Relaxed surfaces of WRh6Sn (P4/mmm)

Miller indices refer to the conventional cell with roughly a = 3.9 Å, c = 7.9 Å. A slab's termination, or an adsorbate's site, needn't be the most stable one. Unless it was free, the lattice is the bulk crystal's, which may come from another functional.

A (001) slab (12 Rh, 2 Sn and 2 W atoms), relaxed in r2SCAN with the first 8 atoms held:
16
Lattice="3.8725 0 0 0 3.8725 0 0 0 28.2526" pbc="T T F"
Rh 1.936 0 11.047
Rh 0 1.936 11.047
Sn 0 0 13.1
Rh 1.936 1.936 13.1
Rh 1.936 0 15.153
Rh 0 1.936 15.153
W 0 0 16.991
Rh 1.936 1.936 16.991
Rh 1.936 0 7.437
Rh 0 1.936 7.437
W 0 0 9.161
Rh 1.936 1.936 9.221
Rh 1.936 0 18.825
Rh 0 1.936 18.825
Rh 1.936 1.936 20.825
Sn 0 0 20.895

A (112) slab (30 Rh, 5 Sn and 5 W atoms), relaxed in r2SCAN:
40
Lattice="5.4766 0 0 0 9.5164 0 0 0 23.8207" pbc="T T F"
Sn 0 3.183 7.325
Rh 1.4 0.704 7.482
Rh 4.077 0.704 7.482
Rh 2.738 3.173 7.525
Rh 1.385 5.647 7.506
Rh 4.092 5.647 7.506
Rh 0 7.9 7.496
W 2.738 7.965 7.624
W 0 6.351 9.596
Rh 1.37 8.651 9.639
Rh 4.107 8.651 9.639
Rh 0 1.636 9.669
Sn 2.738 1.604 9.693
Rh 1.367 4.059 9.738
Rh 4.11 4.059 9.738
Rh 2.738 6.358 9.668
Sn 0 0.031 11.91
Rh 2.738 0.031 11.91
Rh 0 4.789 11.91
W 2.738 4.789 11.91
Rh 1.367 7.067 11.858
Rh 4.11 7.067 11.858
Rh 1.367 2.511 11.963
Rh 4.11 2.511 11.963
Rh 1.367 5.519 14.082
Rh 4.11 5.519 14.082
Sn 2.738 7.974 14.128
Rh 1.37 0.927 14.181
Rh 4.107 0.927 14.181
W 0 3.227 14.225
Rh 2.738 3.219 14.153
Rh 0 7.942 14.152
W 2.738 1.613 16.197
Rh 0 1.677 16.325
Rh 1.385 3.93 16.315
Rh 4.092 3.93 16.315
Rh 2.738 6.404 16.296
Rh 1.4 8.874 16.339
Rh 4.077 8.874 16.339
Sn 0 6.395 16.495

A (113) slab (72 Rh, 12 Sn and 12 W atoms), relaxed in r2SCAN:
96
Lattice="5.4766 0 0 0 22.6322 0 0 0 26.0396" pbc="T T F"
Sn 2.738 0.84 7.407
Rh 0 0.74 7.563
Rh 1.389 14.489 7.947
Rh 4.088 14.489 7.947
Rh 1.34 3.146 7.966
Rh 4.137 3.146 7.966
Rh 2.738 5.321 8.415
Rh 0 16.635 8.364
W 0 5.385 8.546
W 2.738 16.635 8.515
Rh 1.333 7.603 8.846
Rh 4.144 7.603 8.846
Rh 1.417 18.871 8.786
Rh 4.06 18.871 8.786
Sn 2.738 10.021 9.137
Sn 0 21.222 9.078
Rh 2.738 21.385 9.154
Rh 0 10.001 9.367
Rh 1.368 12.383 9.804
Rh 4.108 12.383 9.804
Rh 1.36 1.131 9.853
Rh 4.116 1.131 9.853
W 0 14.64 10.105
Rh 0 3.396 10.238
W 2.738 3.377 10.157
Rh 2.738 14.632 10.189
Rh 1.367 16.921 10.615
Rh 4.11 16.921 10.615
Rh 1.366 5.632 10.655
Rh 4.111 5.632 10.655
Rh 0 19.359 11.123
Sn 2.738 19.382 11.109
Sn 0 8.031 11.197
Rh 2.738 8.062 11.17
Rh 1.358 21.762 11.621
Rh 4.118 21.762 11.621
Rh 1.38 10.428 11.69
Rh 4.096 10.428 11.69
W 0 1.381 12.148
Rh 2.738 1.369 12.127
Rh 0 12.674 12.08
W 2.738 12.672 12.053
Rh 1.372 3.624 12.514
Rh 4.105 3.624 12.514
Rh 1.363 14.929 12.459
Rh 4.114 14.929 12.459
Sn 2.738 6.04 13.035
Sn 0 17.358 13.004
Rh 2.738 17.356 12.969
Rh 0 6.041 13.07
Rh 1.366 19.773 13.525
Rh 4.11 19.773 13.525
Rh 1.375 8.468 13.581
Rh 4.101 8.468 13.581
Rh 0 22.028 13.913
W 2.738 22.017 13.891
W 0 10.725 13.986
Rh 2.738 10.723 13.959
Rh 1.358 12.97 14.35
Rh 4.119 12.97 14.35
Rh 1.38 1.636 14.419
Rh 4.097 1.636 14.419
Sn 2.738 15.367 14.843
Sn 0 4.015 14.931
Rh 2.738 4.038 14.917
Rh 0 15.336 14.869
Rh 1.371 6.476 15.424
Rh 4.105 6.476 15.424
Rh 1.373 17.766 15.384
Rh 4.104 17.766 15.384
Rh 2.738 20.002 15.802
Rh 0 8.765 15.851
W 2.738 8.758 15.935
W 0 20.021 15.883
Rh 1.37 11.015 16.235
Rh 4.107 11.015 16.235
Rh 1.378 22.266 16.186
Rh 4.098 22.266 16.186
Rh 2.738 13.397 16.672
Rh 0 2.013 16.885
Sn 0 13.377 16.903
Sn 2.738 2.176 16.961
Rh 1.406 15.794 17.194
Rh 4.071 15.794 17.194
Rh 1.321 4.526 17.254
Rh 4.155 4.526 17.254
W 0 6.762 17.525
W 2.738 18.012 17.494
Rh 0 18.077 17.624
Rh 2.738 6.762 17.675
Rh 1.35 8.909 18.093
Rh 4.127 8.909 18.093
Rh 1.399 20.252 18.073
Rh 4.078 20.252 18.073
Rh 2.738 0.026 18.476
Sn 0 22.558 18.632

A (111) slab (48 Rh, 8 Sn and 8 W atoms), relaxed in r2SCAN:
64
Lattice="5.4766 0 0 0 16.5006 0 0 0 25.0723" pbc="T T F"
Rh 0 15.507 7.455
W 2.738 15.473 7.629
Rh 1.38 13.361 8.091
Rh 4.097 13.361 8.091
Rh 1.393 5.121 8.225
Rh 4.084 5.121 8.225
Sn 2.738 2.747 8.512
Sn 0 10.928 8.526
Rh 0 2.781 8.77
Rh 2.738 11.009 8.782
Rh 1.372 0.425 9.209
Rh 4.104 0.425 9.209
Rh 1.409 8.622 9.355
Rh 4.068 8.622 9.355
W 0 14.691 9.869
Rh 2.738 14.702 9.948
Rh 0 6.444 10.024
W 2.738 6.433 9.964
Rh 1.369 4.217 10.671
Rh 4.108 4.217 10.671
Rh 1.362 12.488 10.653
Rh 4.115 12.488 10.653
Rh 2.738 1.874 11.2
Rh 0 10.125 11.182
Sn 0 1.827 11.296
Sn 2.738 10.084 11.277
Rh 1.372 7.725 11.893
Rh 4.105 7.725 11.893
Rh 1.375 15.958 11.858
Rh 4.102 15.958 11.858
W 0 5.546 12.496
Rh 2.738 5.525 12.527
Rh 0 13.773 12.545
W 2.738 13.752 12.576
Rh 1.363 3.34 13.214
Rh 4.113 3.34 13.214
Rh 1.366 11.572 13.18
Rh 4.11 11.572 13.18
Sn 2.738 0.971 13.776
Sn 0 9.213 13.795
Rh 0 0.924 13.872
Rh 2.738 9.172 13.89
Rh 1.376 6.809 14.419
Rh 4.1 6.809 14.419
Rh 1.369 15.081 14.401
Rh 4.107 15.081 14.401
Rh 2.738 12.853 15.048
Rh 0 4.596 15.124
W 0 12.865 15.108
W 2.738 4.607 15.203
Rh 1.329 10.676 15.717
Rh 4.147 10.676 15.717
Rh 1.366 2.372 15.864
Rh 4.111 2.372 15.864
Rh 2.738 0.016 16.302
Rh 0 8.289 16.29
Sn 2.738 8.37 16.546
Sn 0 0.05 16.56
Rh 1.346 14.177 16.847
Rh 4.131 14.177 16.847
Rh 1.359 5.937 16.981
Rh 4.118 5.937 16.981
W 0 3.825 17.444
Rh 2.738 3.79 17.617

A (001) slab (48 Rh, 8 Sn and 8 W atoms), relaxed in r2SCAN:
64
Lattice="5.4766 0 0 0 10.9532 0 0 0 30.3052" pbc="T T F"
Sn 2.738 2.815 7.423
Sn 0 10.876 7.423
Rh 2.738 0.137 7.507
Rh 0 2.602 7.507
Rh 1.358 4.093 9.424
Rh 4.118 4.093 9.424
Rh 1.38 9.598 9.424
Rh 4.096 9.598 9.424
Rh 1.369 1.369 9.472
Rh 4.107 1.369 9.472
Rh 1.369 6.846 9.491
Rh 4.107 6.846 9.491
Rh 2.738 5.44 11.24
W 0 5.502 11.236
W 2.738 8.19 11.236
Rh 0 8.252 11.24
Rh 0 2.743 11.276
W 2.738 2.764 11.281
W 0 10.927 11.281
Rh 2.738 10.949 11.276
Rh 1.369 1.369 13.095
Rh 4.107 1.369 13.095
Rh 1.366 4.114 13.108
Rh 4.111 4.114 13.108
Rh 1.369 6.846 13.093
Rh 4.107 6.846 13.093
Rh 1.372 9.578 13.108
Rh 4.104 9.578 13.108
Sn 0 0.002 15.142
Sn 2.738 2.737 15.142
Rh 2.738 5.479 15.147
Rh 0 8.212 15.147
Rh 2.738 0.003 15.158
Rh 0 2.735 15.158
Sn 0 5.478 15.163
Sn 2.738 8.213 15.163
Rh 1.369 1.369 17.213
Rh 4.107 1.369 17.213
Rh 1.372 4.101 17.197
Rh 4.104 4.101 17.197
Rh 1.369 6.846 17.21
Rh 4.107 6.846 17.21
Rh 1.366 9.59 17.197
Rh 4.111 9.59 17.197
W 0 5.451 19.024
Rh 2.738 5.472 19.029
Rh 0 8.22 19.029
W 2.738 8.241 19.024
W 0 0.025 19.069
W 2.738 2.713 19.069
Rh 0 2.775 19.066
Rh 2.738 10.916 19.066
Rh 1.369 1.369 20.814
Rh 4.107 1.369 20.814
Rh 1.369 6.846 20.833
Rh 4.107 6.846 20.833
Rh 1.38 4.121 20.881
Rh 4.096 4.121 20.881
Rh 1.358 9.57 20.881
Rh 4.118 9.57 20.881
Rh 2.738 5.613 22.798
Rh 0 8.078 22.798
Sn 0 5.4 22.882
Sn 2.738 8.292 22.882
